Relaxed surfaces of ZnSn2O5 (Cmcm)

Miller indices refer to the conventional cell with roughly a = 4.0 Å, b = 10.5 Å, c = 10.4 Å. A slab's termination, or an adsorbate's site, needn't be the most stable one. Unless it was free, the lattice is the bulk crystal's, which may come from another functional.

A (110) slab (30 O, 12 Sn and 6 Zn atoms), relaxed in r2SCAN with the first 16 atoms held:
48
Lattice="5.5256 0 0 0 10.2799 0 0 0 23.9002" pbc="T T F"
O 5.278 5.757 10.819
O 5.278 9.663 10.819
O 0.552 2.57 11.123
Zn 0.962 7.71 11.28
Sn 1.401 0.688 11.447
Sn 1.401 4.451 11.447
O 2.226 6.307 11.761
O 2.226 9.113 11.761
O 3.216 1.167 12.139
O 3.216 3.973 12.139
Sn 4.04 5.828 12.453
Sn 4.04 9.591 12.453
Zn 4.479 2.57 12.621
O 4.889 7.71 12.777
O 0.163 0.617 13.082
O 0.163 4.523 13.082
O 1.353 5.771 7.163
O 1.353 9.649 7.163
O 2.103 2.57 7.474
Sn 2.799 0.666 7.835
Sn 2.799 4.474 7.835
Zn 2.375 7.71 7.758
O 3.747 6.316 7.987
O 3.747 9.104 7.987
O 4.663 1.164 8.384
O 4.663 3.976 8.384
Sn 0.014 5.818 8.718
Sn 0.014 9.602 8.718
Zn 0.381 2.57 8.945
O 0.822 7.71 9.135
O 1.589 0.673 9.441
O 1.589 4.467 9.441
O 3.852 5.813 14.459
O 3.852 9.607 14.459
O 4.619 2.57 14.765
Zn 5.06 7.71 14.955
Sn 5.427 0.678 15.183
Sn 5.427 4.462 15.183
O 0.779 6.304 15.516
O 0.779 9.116 15.516
O 1.695 1.176 15.913
O 1.695 3.964 15.913
Zn 3.067 2.57 16.142
Sn 2.643 5.806 16.066
Sn 2.643 9.614 16.066
O 3.339 7.71 16.426
O 4.088 0.631 16.737
O 4.088 4.509 16.737

A (100) slab (60 O, 24 Sn and 12 Zn atoms), relaxed in r2SCAN:
96
Lattice="10.2799 0 0 0 10.3261 0 0 0 24.122" pbc="T T F"
O 6.305 0.481 6.982
O 9.115 0.481 6.982
O 2.57 2.239 7.014
O 7.71 8.087 7.014
O 1.165 9.845 6.982
O 3.975 9.845 6.982
O 5.79 2.997 7.137
O 9.63 2.997 7.137
O 0.65 7.33 7.137
O 4.49 7.33 7.137
Sn 0.69 1.448 7.21
Sn 4.45 1.448 7.21
Sn 5.83 8.878 7.21
Sn 9.59 8.878 7.21
Zn 7.71 1.842 7.33
Zn 2.57 8.484 7.33
Sn 5.801 3.741 9.036
Sn 9.619 3.741 9.036
O 1.178 4.646 9.027
O 3.962 4.646 9.027
O 6.318 5.68 9.027
O 9.102 5.68 9.027
Sn 0.661 6.585 9.036
Sn 4.479 6.585 9.036
Zn 2.57 3.274 9.096
Zn 7.71 7.052 9.096
O 0.788 1.955 9.155
O 4.352 1.955 9.155
O 7.71 2.831 9.164
O 2.57 7.495 9.164
O 5.928 8.371 9.155
O 9.492 8.371 9.155
O 5.654 3.205 11.022
O 9.766 3.205 11.022
O 0.514 7.121 11.022
O 4.626 7.121 11.022
O 6.298 0.541 11.055
O 9.122 0.541 11.055
Sn 0.702 1.411 11.129
Sn 4.438 1.411 11.129
Zn 7.71 1.874 11.061
Zn 2.57 8.452 11.061
Sn 5.842 8.916 11.129
Sn 9.578 8.916 11.129
O 1.158 9.786 11.055
O 3.982 9.786 11.055
O 2.57 2.309 11.238
O 7.71 8.017 11.238
O 7.71 2.854 12.884
O 2.57 7.472 12.884
Sn 5.842 3.753 12.993
Sn 9.578 3.753 12.993
Sn 0.702 6.574 12.993
Sn 4.438 6.574 12.993
O 0.514 1.958 13.1
O 4.626 1.958 13.1
Zn 2.57 3.289 13.061
O 1.158 4.622 13.067
O 3.982 4.622 13.067
O 6.298 5.704 13.067
O 9.122 5.704 13.067
Zn 7.71 7.037 13.061
O 5.654 8.368 13.1
O 9.766 8.368 13.1
Zn 7.71 1.889 15.026
O 2.57 2.332 14.958
O 5.928 3.208 14.967
O 9.492 3.208 14.967
O 0.788 7.118 14.967
O 4.352 7.118 14.967
O 7.71 7.994 14.958
Zn 2.57 8.438 15.026
O 6.318 0.517 15.095
O 9.102 0.517 15.095
Sn 0.661 1.422 15.086
Sn 4.479 1.422 15.086
Sn 5.801 8.904 15.086
Sn 9.619 8.904 15.086
O 1.178 9.809 15.095
O 3.962 9.809 15.095
Zn 2.57 3.321 16.792
Zn 7.71 7.005 16.792
Sn 5.83 3.715 16.912
Sn 9.59 3.715 16.912
Sn 0.69 6.611 16.912
Sn 4.45 6.611 16.912
O 0.65 2.167 16.985
O 4.49 2.167 16.985
O 5.79 8.16 16.985
O 9.63 8.16 16.985
O 7.71 2.924 17.108
O 1.165 4.682 17.14
O 3.975 4.682 17.14
O 6.305 5.644 17.14
O 9.115 5.644 17.14
O 2.57 7.402 17.108
